Relaxed surfaces of Na3TaO4 (Pmn21)

Miller indices refer to the conventional cell with roughly a = 7.2 Å, b = 6.2 Å, c = 5.5 Å. A slab's termination, or an adsorbate's site, needn't be the most stable one. Unless it was free, the lattice is the bulk crystal's, which may come from another functional.

A (010) slab (12 Na, 16 O and 4 Ta atoms), relaxed in r2SCAN:
32
Lattice="5.5136 0 0 0 7.2673 0 0 0 25.3184" pbc="T T F"
Na 2.781 1.807 7.57
O 4.985 2.087 7.638
O 4.985 5.18 7.638
Na 2.781 5.46 7.57
O 1.916 3.634 8.44
Na 5.481 0 8.464
Ta 0.054 3.634 8.473
O 2.275 0 8.801
O 5.032 3.634 10.26
Ta 2.82 0 10.588
O 4.664 0 10.622
Na 2.735 3.634 10.59
O 2.26 1.534 11.477
O 2.26 5.733 11.477
Na 5.489 1.862 11.604
Na 5.489 5.406 11.604
Na 2.733 1.772 13.714
Na 2.733 5.495 13.714
O 5.017 2.1 13.842
O 5.017 5.167 13.842
Na 5.491 0 14.729
Ta 0.063 3.634 14.73
O 1.907 3.634 14.696
O 2.275 0 15.059
O 5.032 3.634 16.518
Ta 2.81 0 16.845
O 4.673 0 16.878
Na 2.725 3.634 16.855
O 2.228 1.546 17.68
Na 0.024 1.826 17.749
Na 0.024 5.441 17.749
O 2.228 5.721 17.68

A (110) slab (18 Na, 24 O and 6 Ta atoms), relaxed in r2SCAN:
48
Lattice="5.5136 0 0 0 9.5945 0 0 0 28.3633" pbc="T T F"
Na 0.015 8.837 7.584
O 2.225 9.111 7.733
Na 2.778 6.953 7.923
O 4.996 6.744 8.175
Na 0.001 2.778 8.707
O 2.192 2.408 8.809
O 4.667 0.737 9.007
Ta 2.804 0.684 9.052
Ta 0.062 6.144 9.828
O 1.913 6.13 9.796
O 5.007 4.4 10.163
Na 2.728 4.07 10.258
O 2.294 0.074 10.738
Na 5.49 9.551 11.015
O 5.036 7.308 11.173
Na 2.737 7.515 11.439
Na 5.493 3.408 12.213
O 2.273 3.625 12.468
Na 2.739 1.385 12.565
O 5.027 1.228 12.869
Na 5.498 6.852 13.364
O 2.265 6.523 13.484
Ta 2.827 4.78 13.815
O 4.674 4.798 13.829
Ta 0.07 0.647 14.549
O 1.917 0.63 14.534
O 5.022 8.499 14.879
Na 2.741 8.171 15
O 2.271 4.2 15.495
Na 5.496 4.043 15.798
O 5.029 1.802 15.896
Na 2.737 2.02 16.15
Na 5.494 7.507 16.925
O 2.279 7.714 17.19
Na 2.734 5.471 17.348
O 5.05 5.354 17.625
Na 5.485 1.357 18.106
O 2.25 1.028 18.201
Ta 2.819 8.878 18.535
O 4.67 8.892 18.567
Ta 0.047 4.743 19.311
O 1.91 4.69 19.357
O 4.949 3.02 19.554
Na 2.758 2.65 19.656
O 2.239 8.278 20.188
Na 0.021 8.069 20.44
O 4.982 5.912 20.63
Na 2.771 6.185 20.779

A (120) slab (24 Na, 32 O and 8 Ta atoms), relaxed in r2SCAN:
64
Lattice="5.5136 0 0 0 15.8271 0 0 0 27.3763" pbc="T T F"
Na 2.77 4.274 7.535
O 4.973 3.981 7.722
Na 0.005 6.149 7.788
O 2.216 6.385 8.008
Na 2.789 0.879 9.025
O 4.995 1.152 8.977
Ta 0.057 2.906 9.109
O 1.918 2.902 9.062
Ta 2.798 7.106 9.614
O 4.662 7.172 9.588
O 2.185 8.824 9.895
Na 5.508 9.214 9.896
Na 2.793 13.38 10.462
O 5.01 13.168 10.627
Na 5.496 15.411 10.568
O 5.049 3.633 10.745
O 2.289 15.529 10.875
Na 2.738 3.753 11.049
O 2.291 6.017 11.041
Na 5.488 5.817 11.263
Na 2.724 9.974 11.77
O 5 10.323 11.773
Ta 0.059 12.083 12.013
O 1.912 12.07 11.995
Ta 2.83 0.411 12.519
O 4.673 0.427 12.548
O 2.27 2.173 12.715
Na 5.496 2.535 12.697
Na 2.735 6.708 13.177
O 5.027 6.46 13.431
Na 5.487 8.75 13.41
O 2.262 8.879 13.724
O 5.019 12.765 13.653
O 2.27 15.183 13.945
Na 2.73 12.893 13.967
Na 5.492 14.936 14.199
Na 2.739 3.282 14.679
O 5.027 3.643 14.661
O 1.917 5.389 14.829
Ta 0.073 5.405 14.857
Ta 2.815 9.56 15.363
O 4.669 9.573 15.381
O 2.243 11.32 15.603
Na 5.481 11.669 15.607
Na 2.731 0 16.113
Na 5.494 2.063 16.328
O 5.048 15.626 16.335
O 5.045 6.114 16.501
O 2.292 2.184 16.631
O 2.253 8.475 16.749
Na 2.739 6.233 16.809
Na 0.037 8.264 16.914
Na 2.751 12.43 17.48
O 4.942 12.819 17.482
Ta 0.041 14.537 17.762
O 1.905 14.471 17.789
Ta 2.814 2.911 18.267
O 4.675 2.914 18.315
O 2.238 4.664 18.399
Na 0.032 4.937 18.351
O 4.973 15.259 19.368
Na 2.762 15.494 19.588
O 2.216 1.835 19.655
Na 0.013 1.543 19.842
